Relaxed surfaces of Cu3VO4 (C2/c)

Miller indices refer to the conventional cell with roughly a = 9.7 Å, b = 4.5 Å, c = 9.7 Å, beta = 118.2°. A slab's termination, or an adsorbate's site, needn't be the most stable one. Unless it was free, the lattice is the bulk crystal's, which may come from another functional.

A (31-2) slab with CO added as an adsorbate (CCu18O25V6), relaxed in r2SCAN+U with the first 16 atoms held:
50
Lattice="8.2555 0 0 -1.6479 8.6492 0 0 0 23.3377" pbc="T T F"
O 6.481 2.763 6.163
O 4.231 0.082 7.121
O -0.053 7.784 7.434
O 2.378 5.897 7.481
V 6.831 3.151 7.663
Cu -1.016 6.21 7.743
Cu 1.293 4.401 7.782
Cu 1.119 1.012 7.87
Cu 3.709 1.707 7.885
Cu 4.228 5.388 7.89
V 1.628 7.454 7.866
O 0.345 2.819 7.95
O 6.066 4.796 8.012
Cu 4.079 8.52 8.256
O 3.287 3.407 8.478
O 6.035 1.949 8.676
O 1.725 7.535 9.602
O 0.634 0.639 9.872
O 4.838 7.878 9.852
Cu 2.959 0.599 10.244
V 3.248 3.533 10.231
Cu 3.711 6.434 10.237
O -1.041 6.467 10.173
Cu 0.724 5.758 10.421
Cu 5.737 1.475 10.458
Cu 5.99 5.051 10.516
Cu 0.112 2.29 10.623
O 2.482 5.038 10.628
V 6.424 7.963 10.6
O 4.834 3.641 10.952
O 2.451 2.231 11.101
O -0.253 4.011 11.248
O 5.417 0.984 12.241
O 6.438 8.156 12.329
O 1.258 8.399 12.36
Cu 5.583 3.109 12.591
O 3.762 6.728 12.716
Cu 7.614 1.198 12.923
Cu 2.015 1.538 12.902
Cu 0.179 7.007 12.869
V -0.23 4.166 13.009
Cu 5.492 6.067 12.957
V 2.918 8.311 13.039
Cu 2.467 5.481 13.106
O -0.998 5.69 13.452
O 1.373 4.115 13.561
O 7.105 2.832 13.7
O 2.874 8.626 14.602
C 1.741 1.654 14.676
O 1.541 1.684 15.79

A (31-2) slab with CO added as an adsorbate (CCu18O25V6), relaxed in r2SCAN+U with the first 16 atoms held:
50
Lattice="8.2555 0 0 -1.6479 8.6492 0 0 0 23.3377" pbc="T T F"
O 6.481 2.763 6.163
O 4.231 0.082 7.121
O -0.053 7.784 7.434
O 2.378 5.897 7.481
V 6.831 3.151 7.663
Cu -1.016 6.21 7.743
Cu 1.293 4.401 7.782
Cu 1.119 1.012 7.87
Cu 3.709 1.707 7.885
Cu 4.228 5.388 7.89
V 1.628 7.454 7.866
O 0.345 2.819 7.95
O 6.066 4.796 8.012
Cu 4.079 8.52 8.256
O 3.287 3.407 8.478
O 6.035 1.949 8.676
O 1.703 7.542 9.615
O 4.772 7.825 9.844
O 0.59 0.521 9.874
Cu 2.892 0.605 10.177
V 3.249 3.54 10.225
O -1.116 6.379 10.187
Cu 3.652 6.402 10.301
Cu 5.584 1.474 10.448
Cu 0.654 5.722 10.404
Cu 5.891 4.955 10.542
Cu 0.017 2.175 10.551
O 2.405 5.016 10.635
V 6.342 7.871 10.605
O 2.351 2.245 10.912
O 4.794 3.522 11.074
O -0.481 3.882 11.099
O 5.11 0.914 12.197
O 6.243 8.043 12.342
Cu 7.379 1.115 12.786
V -0.429 3.983 12.843
O 3.404 6.683 12.771
O 0.882 8.623 12.843
Cu 1.777 1.808 12.911
Cu 5.233 6.093 12.885
Cu 4.777 2.785 13.03
Cu 2.17 5.291 12.996
Cu -0.069 7.03 12.989
O 7.065 5.534 13.247
V 2.642 8.305 13.156
O 1.236 3.687 13.332
O 6.815 2.746 13.476
C 3.92 3.237 14.528
O 2.947 8.635 14.682
O 3.518 3.469 15.565
